Relaxed structures: amorphous Fe73B15Ta12

A learned potential made each cell by melting and quenching, and DFT then relaxed it at 0 K.

A cell of the glass, with its volume free (B14Fe71Ta12), relaxed in r2SCAN:
97
Lattice="10.4209 0 0 0 10.4209 0 0 0 10.4209" pbc="T T T"
Fe 0.996 3.62 0.521
Fe 4.959 3.624 0.469
B 4.25 5.709 0.517
Fe 2.367 8.91 0.47
Fe 6.079 6.835 0.551
Fe 2.052 6.358 0.716
Fe 6.801 0.314 0.781
Fe 0.835 1.022 0.787
Fe 7.426 4.524 0.787
Fe 3.08 2.13 0.905
Fe 9.882 5.927 0.935
B 0.248 9.397 0.886
Fe 8.736 8.23 0.995
B 5.341 1.741 1.094
Fe 8.993 2.012 1.351
Fe 4.026 7.386 1.895
Fe 6.532 8.686 1.927
Ta 4.167 10.295 1.919
Fe 6.87 2.712 2.199
Ta 3.028 4.431 2.192
Fe 0.461 7.743 2.182
Fe 5.476 5.055 2.334
B 0.837 5.394 2.259
Fe 7.884 6.258 2.264
Fe 9.458 4.078 2.464
Fe 1.541 10.045 2.59
Fe 9.557 10.315 2.6
Fe 0.846 2.463 2.793
Fe 4.646 2.405 2.981
Ta 6.878 0.353 3.342
Fe 2.084 6.55 3.504
B 5.154 8.937 3.493
Fe 5.923 7.007 3.587
Ta 8.603 8.167 3.676
Fe 2.693 1.354 3.783
B 1.173 4.583 3.751
Fe 7.281 4.36 3.868
Fe 9.839 5.926 3.886
Fe 3.068 8.677 3.875
Ta 8.87 2.183 4.177
Fe 0.694 8.437 4.55
Fe 4.724 0.161 4.704
Fe 2.998 3.89 4.673
Fe 4.05 6.121 4.679
Fe 0.633 0.646 4.768
Fe 6.06 2.497 4.891
B 4.077 2.11 5.089
Fe 7.501 6.298 5.106
B 4.668 8.295 5.125
Fe 6.649 8.842 5.123
Fe 0.693 3.151 5.273
Fe 8.997 10.047 5.298
Ta 1.095 5.931 5.809
Fe 2.698 10.094 5.839
B 7.681 3.16 5.981
Fe 9.096 4.778 6.003
Fe 6.99 0.64 6.128
Fe 6.22 4.566 6.303
B 4.599 3.184 6.38
Fe 3.063 7.736 6.444
Fe 8.81 7.714 6.371
Fe 5.539 6.876 6.521
Fe 2.606 2.385 6.584
Fe 9.301 2.224 6.651
Fe 4.632 1.103 6.982
B 7.403 9.199 7.032
Ta 3.533 5.173 7.141
Ta 0.604 8.694 7.103
Fe 5.116 9.209 7.056
Fe 0.881 1.016 7.159
B 7.595 6.048 7.365
Fe 9.02 0.086 7.614
Fe 6.499 2.418 7.644
Ta 0.879 3.914 7.926
Fe 8.165 4.069 8.034
Fe 9.835 6.157 8.045
Fe 1.835 6.707 8.413
Fe 6.444 7.778 8.509
Ta 2.973 9.705 8.473
Fe 4.177 3.013 8.557
Fe 6.792 0.031 8.705
Fe 8.695 8.49 8.675
Ta 5.858 5.102 8.904
Fe 2.142 1.774 9.135
Ta 9.725 1.951 9.195
Fe 4.092 7.126 9.17
Fe 0.646 10.013 9.262
Fe 4.684 0.972 9.648
Fe 2.915 4.661 9.711
B 0.744 5.49 9.701
Fe 8.079 6.433 9.707
Fe 0.243 7.732 9.918
Fe 6.967 2.454 10.002
Fe 9.379 4.209 9.971
B 7.167 8.796 10.206
Fe 5.054 9.051 10.213
Fe 8.931 10.316 10.361

A cell of the glass, with its volume free (B16Fe75Ta12), relaxed in r2SCAN:
103
Lattice="10.5851 0 0 0 10.5851 0 0 0 10.5851" pbc="T T T"
Fe 7.241 5.363 0.048
Fe 6.21 10.488 0.015
Fe 3.044 6.792 0.066
Fe 8.654 0.438 0.17
Fe 1.963 0.249 0.297
Fe 8.543 3.139 0.26
Fe 0.172 4.229 0.555
Ta 6.577 7.816 0.643
Fe 2.072 2.777 0.699
Fe 0.513 6.756 0.832
B 10.466 10.472 0.792
Fe 4.016 8.988 0.893
Fe 6.141 3.438 1.136
Fe 9.155 8.675 1.105
Ta 4.379 1.339 1.236
Fe 4.796 5.995 1.36
Fe 8.831 6.015 1.644
Fe 10.435 1.671 1.72
Fe 1.054 9.112 1.696
Fe 2.244 5.18 1.819
B 7.612 9.894 1.77
Fe 7.562 1.512 1.991
B 2.044 1.293 2.197
Fe 2.621 7.531 2.426
Fe 5.727 9.97 2.368
Fe 9.164 3.605 2.537
Fe 4.038 3.831 2.543
B 0.024 5.194 2.487
Fe 1.225 3.281 2.841
Ta 6.624 5.181 2.94
Fe 3.092 10.02 2.914
Fe 10.125 7.476 3.041
Fe 5.113 7.778 2.983
Fe 7.626 8.037 3.006
Fe 9.507 10.12 2.967
Fe 5.748 2.307 3.423
B 9.245 1.588 3.558
B 4.709 0.495 3.74
Fe 3.196 1.923 3.837
Fe 3.875 5.93 3.797
Fe 0.864 0.754 3.854
Fe 1.195 6.048 3.98
Fe 1.106 8.769 4.205
Ta 7.326 0.166 4.317
Fe 7.849 2.89 4.352
Ta 9.139 5.511 4.647
Fe 2.357 4.177 4.665
Fe 10.549 2.924 4.808
Fe 3.371 8.09 4.752
Fe 6.514 6.803 4.945
Fe 5.294 9.361 4.851
Fe 8.775 8.397 5.024
B 7.084 4.575 5.144
Ta 4.834 4.064 5.212
Fe 2.667 10.427 5.374
Fe 4.908 1.269 5.632
Fe 9.177 1.155 5.805
B 0.821 0.986 5.93
Fe 2.403 6.251 5.969
Fe 0.011 9.715 6.027
Fe 0.105 7.164 6.085
B 8.063 6.944 6.388
B 8.452 9.876 6.45
Ta 2.633 2.304 6.469
Fe 6.632 2.67 6.475
Fe 8.754 3.654 6.585
Fe 0.579 4.636 6.592
Ta 4.747 6.964 6.79
Fe 6.707 8.656 6.814
Fe 6.742 0.377 6.937
B 2.789 4.497 6.865
Fe 2.312 8.343 6.939
Fe 6.743 5.263 6.976
Fe 4.314 9.869 7.102
Fe 0.09 2.249 7.38
Fe 9.141 8.21 7.649
Fe 4.525 3.847 7.816
Fe 9.015 5.727 7.781
B 0.506 8.699 7.847
Ta 1.673 0.11 8.039
Fe 9.652 10.52 8.117
Fe 3.026 5.913 8.392
Ta 8.187 1.793 8.531
Fe 7.056 7.051 8.505
B 5.823 10.065 8.537
Fe 1.73 3.803 8.716
Fe 5.421 1.688 8.779
Fe 9.847 3.832 8.848
Ta 0.621 6.518 8.82
Fe 6.766 3.795 8.935
Fe 2.978 1.943 9.196
Fe 4.866 8.24 9.158
Fe 7.731 9.352 9.19
Fe 5.288 5.856 9.298
Fe 2.303 8.62 9.404
Fe 3.963 10.433 9.507
Fe 0.167 1.694 9.84
Fe 10.545 9.184 9.834
Fe 8.917 7.229 9.945
B 9.351 5.318 10.165
B 1.879 5.111 10.319
Ta 4.043 4.042 10.362
B 6.813 1.887 10.523

A cell of the glass, with its volume free (B14Fe71Ta12), relaxed in r2SCAN:
97
Lattice="10.4242 0 0 0 10.4242 0 0 0 10.4242" pbc="T T T"
Fe 7.833 2.445 0.002
Fe 2.919 6.856 0.002
Fe 1.379 8.825 0.04
Fe 4.462 8.69 0.368
Ta 6.056 0.259 0.493
Ta 2.769 0.503 0.49
Ta 9.597 4.456 0.537
Fe 9.476 8.595 0.522
B 9.857 2.033 0.586
Fe 8.196 6.627 0.989
B 5.352 3.98 1.216
Fe 8.445 0.296 1.284
Fe 3.243 4.701 1.527
Ta 5.421 6.245 1.616
Fe 0.354 0.52 1.749
Fe 1.275 3.006 1.718
Fe 4.078 2.298 1.783
Fe 0.794 6.415 1.852
Fe 6.988 8.476 1.939
Fe 7.361 4.435 1.971
Fe 6.481 2.202 2.23
Fe 1.965 9.241 2.338
Fe 8.931 2.453 2.367
Fe 3.205 7.284 2.383
Fe 4.589 10.221 2.476
Ta 9.729 8.714 3.017
Fe 2.363 1.218 3.107
B 0.248 1.861 3.316
B 2.967 3.274 3.285
Fe 4.965 4.122 3.291
Fe 8.653 6.26 3.259
B 9.298 0.59 3.392
Fe 7.138 0.11 3.461
Fe 10.035 4.353 3.497
Fe 2 5.183 3.523
Fe 5.249 8.215 3.691
Fe 6.443 5.991 3.961
B 0.131 6.387 4.026
Fe 7.515 3.617 4.144
Fe 1.682 7.757 4.224
Ta 4.738 1.659 4.276
Fe 0.705 0.106 4.399
Fe 4.022 6.169 4.423
Fe 3.227 9.692 4.383
Fe 7.578 8.094 4.504
Fe 1.271 3.054 4.625
Fe 9.306 2.158 4.838
Fe 3.405 3.877 5.32
Fe 9.95 7.897 5.483
Fe 6.88 1.648 5.733
Fe 5.828 4.252 5.698
Fe 6.182 9.699 5.708
Ta 8.836 10.203 5.67
Fe 2.352 1.387 5.769
Ta 8.605 5.643 5.888
Ta 1.358 5.798 6.007
Fe 5.868 7.082 6.082
Fe 3.58 7.931 6.119
B 7.868 3.447 6.299
Fe 10.198 3.524 6.535
Ta 1.463 9.359 6.472
Fe 4.005 10.231 6.6
Fe 4.416 2.107 6.687
B 8.665 1.977 6.833
Fe 3.827 5.673 6.853
Fe 7.862 8.144 7.105
B 5.838 0.707 7.235
B 10.063 6.96 7.297
Fe 0.109 1.143 7.398
B 4.595 3.972 7.399
Fe 2.31 3.636 7.648
Fe 6.298 5.389 7.764
Fe 6.36 2.811 7.994
Fe 5.754 9.084 8.131
Fe 2.388 1.197 8.195
Fe 0.215 5.075 8.232
Fe 1.541 7.53 8.208
Fe 9.812 8.907 8.231
Fe 8.584 3.698 8.346
Ta 7.827 0.527 8.383
B 2.469 5.674 8.41
Fe 4.193 7.231 8.446
B 4.1 2.779 8.563
Fe 3.128 9.285 8.71
B 1.133 9.979 8.703
Fe 4.637 0.76 8.879
Ta 8.457 6.402 8.877
Fe 0.453 2.739 9.297
Fe 4.319 4.846 9.447
Fe 10.057 0.344 9.84
Fe 6.067 7.04 9.79
Fe 7.536 8.846 9.783
Fe 0.231 6.798 10
Fe 2.831 2.804 10.108
Fe 6.852 4.663 10.108
Fe 1.669 4.827 10.142
Fe 5.359 2.584 10.201

A cell of the glass, with its volume free (B16Fe75Ta12), relaxed in r2SCAN:
103
Lattice="10.5803 0 0 0 10.5803 0 0 0 10.5803" pbc="T T T"
Fe 0.761 7.885 0.076
Fe 5.215 5.998 0.177
Fe 5.364 8.785 0.158
Ta 1.381 0.094 0.275
Fe 2.975 7.066 0.325
B 7.639 1.356 0.455
B 9.927 9.41 0.466
B 1.182 6.053 0.948
B 4.712 2.27 0.953
Fe 0.709 4.163 1.126
Fe 2.639 2.479 1.241
Fe 7.128 7.406 1.19
Fe 0.26 2.051 1.534
Fe 4.024 0.401 1.678
Fe 8.652 2.916 1.777
Ta 9.301 5.727 1.799
Fe 2.702 8.93 1.822
Fe 6.443 10.204 1.885
Fe 6.452 4.83 1.979
Ta 3.247 5.082 1.97
B 0.425 9.347 1.976
Ta 9.023 0.249 2.089
Fe 6.44 2.112 2.104
Fe 9.17 8.269 2.107
Ta 5.056 7.508 2.449
Fe 0.946 7.437 2.492
Fe 1.487 0.409 2.891
B 10.227 3.801 2.944
Fe 4.35 2.997 2.959
Fe 1.094 5.372 3.249
Fe 1.612 3.098 3.329
Fe 7.372 6.606 3.661
Fe 7.308 9.102 3.807
Fe 10.053 1.908 3.936
Fe 3.116 7.064 3.879
Fe 3.897 9.637 3.898
Fe 5.418 0.881 3.965
Fe 7.758 1.109 4.136
Ta 8.161 4.015 4.076
B 6.11 2.872 4.242
Fe 1.453 8.956 4.168
Fe 3.035 1.564 4.261
Fe 9.774 7.065 4.323
Fe 9.854 9.79 4.296
Ta 5.177 5.145 4.37
Fe 2.777 4.412 4.958
Fe 5.345 7.782 5.023
Fe 0.017 4.554 5.102
Fe 1.399 6.85 5.405
B 4.159 0.432 5.595
B 8.184 5.889 5.6
B 10.27 0.73 5.661
Fe 1.011 2.556 5.745
Fe 4.532 2.738 5.688
Fe 1.783 0.289 5.768
Fe 8.068 7.933 5.767
Fe 5.918 9.845 5.774
Fe 9.017 2.462 6.093
Fe 3.054 8.874 6.067
Fe 6.668 4.1 6.215
Fe 3.638 6.47 6.215
Ta 6.586 1.535 6.363
B 8.856 4.515 6.374
Fe 8.496 10.372 6.409
Fe 0.197 8.955 6.503
Fe 6.083 6.319 6.725
B 4.556 4.563 6.77
Fe 10.156 6.389 6.804
B 6.577 8.318 7.059
Fe 1.805 5.114 7.173
Fe 4.262 0.481 7.629
Ta 2.767 2.768 7.569
Fe 10.451 3.973 7.732
Fe 4.651 8.362 7.707
Ta 10.444 1.246 7.898
Fe 7.984 3.476 8.018
Fe 8.29 5.897 8.033
Fe 8.467 8.412 8.021
Fe 5.32 2.65 8.24
Ta 2.004 7.557 8.232
Fe 2 10.395 8.165
Fe 6.413 9.984 8.323
Fe 3.996 5.761 8.48
B 8.644 10.369 8.537
Fe 6.099 4.825 8.63
B 10.232 7.468 8.573
Fe 7.608 1.423 8.898
Fe 10.406 9.454 9.001
Fe 6.501 7.375 9.111
B 4.269 7.526 9.471
Fe 10.547 5.698 9.608
Fe 1.265 2.569 9.691
Fe 3.474 1.441 9.808
Fe 3.426 9.509 9.754
Fe 2.16 4.845 9.866
Ta 9.382 3.346 10.04
Fe 4.246 3.782 10.209
Fe 8.916 7.494 10.229
Fe 5.695 0.779 10.333
Fe 9.557 0.845 10.259
Fe 7.683 5.321 10.417
Fe 7.804 9.686 10.397
Fe 6.567 3.172 10.494
